Relaxed structures from a DFT study of ZnEt2 adsorbed on amorphous HfO2 with 6.7 F per nm²

They can include metastable forms and reference structures, such as a clean host or a free molecule. Learned potentials proposed many of the starting structures, and made any amorphous part.

A slab (C4F8H16Hf28O55Zn), relaxed in r2SCAN+rVV10 with the first 49 atoms held:
112
Lattice="11.0452 0 0 -0.3012 10.8186 0 0 0 37" pbc="T T F"
H 3.936 6.808 5
O 4.146 7.473 5.655
H 0.503 1.544 6.021
H 2.618 3.776 6.006
O 1.034 0.885 6.479
O 1.971 3.436 6.627
H 6.892 8.544 6.691
O 1.544 9.102 6.869
O 9.528 8.735 7.066
Hf 3.057 7.979 7.209
H 4.377 10.627 7.22
O 2.018 6.307 7.3
O 4.565 9.685 7.311
O 6.901 8.257 7.61
Hf -0.088 9.996 7.559
O 10.165 4.413 7.75
Hf 2.333 1.742 7.914
O 4.261 1.958 7.916
Hf 1.026 4.792 7.981
H 6.879 6.044 7.958
O 9.872 0.572 8.287
O 6.962 5.309 8.578
O 7.571 2.533 8.751
Hf 8.725 8.243 8.782
O 1.72 0.124 8.932
Hf 5.617 9.168 9.042
O 1.548 3.061 9.13
Hf 8.717 4.309 9.109
O 3.958 7.954 9.117
Hf 5.618 2.347 9.356
O 9.403 6.454 9.389
O 10.53 9.066 9.431
O 5.564 0.263 9.567
Hf 8.797 1.012 9.78
O 7.66 9.826 9.836
O 0.983 5.385 9.872
O 5.046 4.194 9.951
O 6.887 7.56 9.973
O 9.74 2.813 10.215
Hf 6.206 5.764 10.69
O 1.466 8.172 10.661
Hf 0.733 10.249 10.7
Hf -0.152 6.857 10.828
Hf 0.517 3.438 10.92
O 7.726 4.499 10.956
O 4.279 2.079 11.061
O 6.846 1.814 11.203
Hf 3.387 7.977 11.179
O 5.192 9.052 11.168
O 9.97 0.182 11.252
O 0.995 1.505 11.343
O 4.19 6.148 11.364
O 10.294 5.049 11.613
O 2.799 10.205 11.585
Hf 5.13 0.298 11.66
Hf 7.382 8.716 11.734
Hf 4.028 3.96 11.806
O 9.413 8.121 11.796
O 2.044 4.126 12.175
O 6.852 6.846 12.393
O 6.668 10.444 12.524
Hf 7.387 3.173 12.61
O 5.773 4.361 12.657
O 0.447 9.904 12.715
O 0.398 6.869 12.929
Hf 10.763 1.083 12.98
O -0.045 3.162 13.237
O 2.97 8.111 13.23
O 8.813 1.784 13.28
O 4.456 0.165 13.6
O 3.78 2.79 13.553
Hf 10.285 5.137 13.598
O 8.289 4.761 13.732
Hf 10.152 8.612 13.742
Hf 2.233 10.129 13.765
O 7.915 8.69 13.882
O 1.55 1.212 14.015
Hf 1.898 3.344 14.117
Hf 7.905 0.175 14.168
Hf 7.509 6.633 14.244
O 6.468 1.822 14.253
O 9.604 10.521 14.312
O 3.301 5.269 14.37
Hf 1.892 6.88 14.399
O 9.494 6.831 14.619
F 5.502 7.237 14.748
O 0.836 5.049 14.839
O 0.954 8.642 14.86
Hf 4.562 1.671 14.98
F 3.282 0.036 15.648
H 8.912 3.237 15.613
F 5.192 3.711 15.624
Hf 4.623 5.645 15.762
F 2.796 2.755 15.88
F 6.779 5.666 15.932
F 7.026 10.659 16.012
F 3.157 7.161 16.052
H 10.057 1.102 16.44
C 8.765 2.87 16.636
Zn 6.985 2.076 16.66
H 10.898 2.541 17.008
C 9.948 1.995 17.06
H 4.174 1.732 17.22
H 8.718 3.766 17.263
H 4.788 10.139 17.336
C 5.226 1.5 17.456
F 4.257 5.353 17.601
C 5.286 0.097 18.075
H 9.845 1.646 18.09
H 5.364 2.258 18.245
H 5.971 10.711 18.494
H 4.25 10.805 18.875

A slab (C4F8H16Hf28O55Zn), relaxed in r2SCAN+rVV10 with the first 49 atoms held:
112
Lattice="11.0452 0 0 -0.3012 10.8186 0 0 0 37" pbc="T T F"
H 3.936 6.808 5
O 4.146 7.473 5.655
H 0.503 1.544 6.021
H 2.618 3.776 6.006
O 1.034 0.885 6.479
O 1.971 3.436 6.627
H 6.892 8.544 6.691
O 1.544 9.102 6.869
O 9.528 8.735 7.066
Hf 3.057 7.979 7.209
H 4.377 10.627 7.22
O 2.018 6.307 7.3
O 4.565 9.685 7.311
O 6.901 8.257 7.61
Hf -0.088 9.996 7.559
O 10.165 4.413 7.75
Hf 2.333 1.742 7.914
O 4.261 1.958 7.916
Hf 1.026 4.792 7.981
H 6.879 6.044 7.958
O 9.872 0.572 8.287
O 6.962 5.309 8.578
O 7.571 2.533 8.751
Hf 8.725 8.243 8.782
O 1.72 0.124 8.932
Hf 5.617 9.168 9.042
O 1.548 3.061 9.13
Hf 8.717 4.309 9.109
O 3.958 7.954 9.117
Hf 5.618 2.347 9.356
O 9.403 6.454 9.389
O 10.53 9.066 9.431
O 5.564 0.263 9.567
Hf 8.797 1.012 9.78
O 7.66 9.826 9.836
O 0.983 5.385 9.872
O 5.046 4.194 9.951
O 6.887 7.56 9.973
O 9.74 2.813 10.215
Hf 6.206 5.764 10.69
O 1.466 8.172 10.661
Hf 0.733 10.249 10.7
Hf -0.152 6.857 10.828
Hf 0.517 3.438 10.92
O 7.726 4.499 10.956
O 4.279 2.079 11.061
O 6.846 1.814 11.203
Hf 3.387 7.977 11.179
O 5.192 9.052 11.168
O 9.968 0.18 11.252
O 0.993 1.504 11.341
O 4.19 6.149 11.364
O 10.292 5.05 11.612
O 2.801 10.206 11.587
Hf 5.131 0.299 11.662
Hf 7.384 8.716 11.732
Hf 4.03 3.96 11.805
O 9.414 8.122 11.795
O 2.047 4.124 12.176
O 6.855 6.846 12.391
O 6.669 10.442 12.525
Hf 7.387 3.17 12.611
O 5.774 4.364 12.655
O 0.444 9.907 12.716
O 0.398 6.867 12.928
Hf 10.758 1.085 12.979
O -0.044 3.164 13.228
O 2.967 8.113 13.231
O 8.812 1.782 13.278
O 4.455 0.171 13.607
O 3.784 2.786 13.553
Hf 10.284 5.136 13.596
O 8.289 4.76 13.738
Hf 10.151 8.616 13.743
Hf 2.23 10.129 13.763
O 7.919 8.691 13.879
O 1.546 1.22 14.013
Hf 1.899 3.342 14.113
Hf 7.903 0.168 14.173
O 6.468 1.824 14.245
Hf 7.511 6.636 14.243
O 9.604 10.525 14.321
O 3.299 5.27 14.366
Hf 1.888 6.88 14.397
O 9.496 6.832 14.619
F 5.501 7.24 14.736
O 0.835 5.045 14.839
O 0.95 8.641 14.859
Hf 4.558 1.674 14.987
F 3.246 0.032 15.638
H 8.996 3.259 15.588
F 5.208 3.731 15.589
Hf 4.622 5.654 15.753
F 2.817 2.749 15.88
F 6.781 5.687 15.942
F 6.995 10.609 15.997
F 3.154 7.162 16.053
H 9.522 1.919 16.59
Zn 7.011 2.127 16.577
C 8.844 2.782 16.562
H 5.058 0.36 17.072
C 5.301 1.395 17.349
H 4.359 1.967 17.361
H 10.238 4.104 17.615
F 4.259 5.338 17.591
C 9.201 3.76 17.688
H 8.561 4.644 17.665
H 9.084 3.302 18.672
C 5.771 1.347 18.821
H 6.682 0.752 18.927
H 5.976 2.346 19.21
H 5.01 0.894 19.461

A slab (C4F8H16Hf28O55Zn), relaxed in r2SCAN+rVV10 with the first 49 atoms held:
112
Lattice="11.0452 0 0 -0.3012 10.8186 0 0 0 37" pbc="T T F"
H 3.936 6.808 5
O 4.146 7.473 5.655
H 0.503 1.544 6.021
H 2.618 3.776 6.006
O 1.034 0.885 6.479
O 1.971 3.436 6.627
H 6.892 8.544 6.691
O 1.544 9.102 6.869
O 9.528 8.735 7.066
Hf 3.057 7.979 7.209
H 4.377 10.627 7.22
O 2.018 6.307 7.3
O 4.565 9.685 7.311
O 6.901 8.257 7.61
Hf -0.088 9.996 7.559
O 10.165 4.413 7.75
Hf 2.333 1.742 7.914
O 4.261 1.958 7.916
Hf 1.026 4.792 7.981
H 6.879 6.044 7.958
O 9.872 0.572 8.287
O 6.962 5.309 8.578
O 7.571 2.533 8.751
Hf 8.725 8.243 8.782
O 1.72 0.124 8.932
Hf 5.617 9.168 9.042
O 1.548 3.061 9.13
Hf 8.717 4.309 9.109
O 3.958 7.954 9.117
Hf 5.618 2.347 9.356
O 9.403 6.454 9.389
O 10.53 9.066 9.431
O 5.564 0.263 9.567
Hf 8.797 1.012 9.78
O 7.66 9.826 9.836
O 0.983 5.385 9.872
O 5.046 4.194 9.951
O 6.887 7.56 9.973
O 9.74 2.813 10.215
Hf 6.206 5.764 10.69
O 1.466 8.172 10.661
Hf 0.733 10.249 10.7
Hf -0.152 6.857 10.828
Hf 0.517 3.438 10.92
O 7.726 4.499 10.956
O 4.279 2.079 11.061
O 6.846 1.814 11.203
Hf 3.387 7.977 11.179
O 5.192 9.052 11.168
O 9.96 0.18 11.256
O 0.989 1.5 11.342
O 4.192 6.148 11.365
O 10.292 5.052 11.613
O 2.796 10.205 11.582
Hf 5.128 0.299 11.657
Hf 7.385 8.715 11.733
Hf 4.032 3.961 11.807
O 9.412 8.12 11.792
O 2.05 4.127 12.168
O 6.85 6.845 12.39
O 6.68 10.453 12.524
Hf 7.394 3.172 12.61
O 5.776 4.355 12.663
O 0.439 9.905 12.717
O 0.395 6.872 12.929
Hf 10.746 1.079 12.98
O -0.043 3.161 13.209
O 2.972 8.116 13.228
O 8.803 1.781 13.298
O 4.448 0.177 13.59
O 3.779 2.788 13.554
Hf 10.285 5.137 13.597
O 8.287 4.761 13.728
Hf 10.151 8.608 13.742
Hf 2.229 10.131 13.762
O 7.918 8.681 13.873
O 1.537 1.21 14.018
Hf 1.894 3.34 14.106
Hf 7.879 0.15 14.188
Hf 7.505 6.629 14.241
O 6.475 1.825 14.291
O 9.589 10.513 14.328
O 3.31 5.27 14.361
Hf 1.898 6.879 14.395
O 9.493 6.827 14.623
F 5.503 7.225 14.748
O 0.847 5.051 14.824
O 0.956 8.642 14.858
Hf 4.559 1.669 14.982
H 9.54 3.278 15.353
F 3.284 0.035 15.647
F 5.181 3.701 15.639
Hf 4.624 5.635 15.762
F 6.65 10.436 15.849
F 2.778 2.757 15.876
F 6.783 5.655 15.933
F 3.154 7.152 16.053
C 9.64 3.17 16.437
H 9.386 1.031 16.456
Zn 6.964 1.794 16.673
H 10.709 3.125 16.676
C 8.898 1.915 16.89
H 9.243 4.08 16.893
H 4.13 1.776 17.215
C 5.165 1.534 17.5
H 4.612 10.185 17.534
F 4.255 5.356 17.605
H 9.036 1.779 17.97
C 5.161 0.178 18.217
H 5.332 2.349 18.221
H 5.838 10.764 18.646
H 4.434 0.163 19.032

A slab (C4F8H16Hf28O55Zn), relaxed in r2SCAN+rVV10 with the first 49 atoms held:
112
Lattice="11.0452 0 0 -0.3012 10.8186 0 0 0 37" pbc="T T F"
H 3.936 6.808 5
O 4.146 7.473 5.655
H 0.503 1.544 6.021
H 2.618 3.776 6.006
O 1.034 0.885 6.479
O 1.971 3.436 6.627
H 6.892 8.544 6.691
O 1.544 9.102 6.869
O 9.528 8.735 7.066
Hf 3.057 7.979 7.209
H 4.377 10.627 7.22
O 2.018 6.307 7.3
O 4.565 9.685 7.311
O 6.901 8.257 7.61
Hf -0.088 9.996 7.559
O 10.165 4.413 7.75
Hf 2.333 1.742 7.914
O 4.261 1.958 7.916
Hf 1.026 4.792 7.981
H 6.879 6.044 7.958
O 9.872 0.572 8.287
O 6.962 5.309 8.578
O 7.571 2.533 8.751
Hf 8.725 8.243 8.782
O 1.72 0.124 8.932
Hf 5.617 9.168 9.042
O 1.548 3.061 9.13
Hf 8.717 4.309 9.109
O 3.958 7.954 9.117
Hf 5.618 2.347 9.356
O 9.403 6.454 9.389
O 10.53 9.066 9.431
O 5.564 0.263 9.567
Hf 8.797 1.012 9.78
O 7.66 9.826 9.836
O 0.983 5.385 9.872
O 5.046 4.194 9.951
O 6.887 7.56 9.973
O 9.74 2.813 10.215
Hf 6.206 5.764 10.69
O 1.466 8.172 10.661
Hf 0.733 10.249 10.7
Hf -0.152 6.857 10.828
Hf 0.517 3.438 10.92
O 7.726 4.499 10.956
O 4.279 2.079 11.061
O 6.846 1.814 11.203
Hf 3.387 7.977 11.179
O 5.192 9.052 11.168
O 9.958 0.183 11.261
O 0.986 1.501 11.345
O 4.187 6.147 11.365
O 10.293 5.048 11.61
O 2.793 10.206 11.588
Hf 5.145 0.307 11.663
Hf 7.389 8.71 11.732
Hf 4.038 3.959 11.811
O 9.414 8.121 11.796
O 2.052 4.114 12.177
O 6.864 6.838 12.387
O 6.686 10.448 12.511
Hf 7.391 3.164 12.622
O 5.776 4.373 12.662
O 0.432 9.904 12.717
O 0.397 6.866 12.927
Hf 10.748 1.077 12.987
O -0.041 3.161 13.231
O 2.963 8.108 13.228
O 8.82 1.792 13.313
O 4.453 0.16 13.603
O 3.787 2.779 13.575
Hf 10.286 5.137 13.592
Hf 10.141 8.614 13.749
Hf 2.23 10.123 13.742
O 8.299 4.746 13.76
O 7.907 8.68 13.881
O 1.546 1.208 14.016
O 6.459 1.861 14.137
Hf 1.897 3.333 14.11
Hf 7.865 0.17 14.176
Hf 7.504 6.624 14.243
O 9.576 10.518 14.336
O 3.295 5.249 14.371
Hf 1.888 6.877 14.398
O 9.492 6.83 14.618
F 5.487 7.201 14.715
O 0.833 5.04 14.839
O 0.947 8.637 14.859
Hf 4.65 1.677 14.961
F 2.955 10.81 15.647
F 5.188 3.681 15.676
Hf 4.621 5.622 15.755
F 6.616 10.591 15.828
F 2.784 2.751 15.906
F 6.771 5.671 15.941
F 3.165 7.163 16.033
H 0.404 0.402 16.464
H 5.946 1.614 16.788
H 0.276 2.115 16.851
C 0.282 1.109 17.287
C 5.15 1.407 17.526
Zn 3.15 1.214 17.581
F 4.203 5.379 17.594
H 10.333 0.944 17.719
H 5.425 0.392 17.838
C 1.39 0.961 18.334
H 5.163 3.423 18.389
C 5.413 2.402 18.674
H 1.046 10.781 18.779
H 6.46 2.384 18.989
H 1.236 1.666 19.156
H 4.812 2.159 19.554
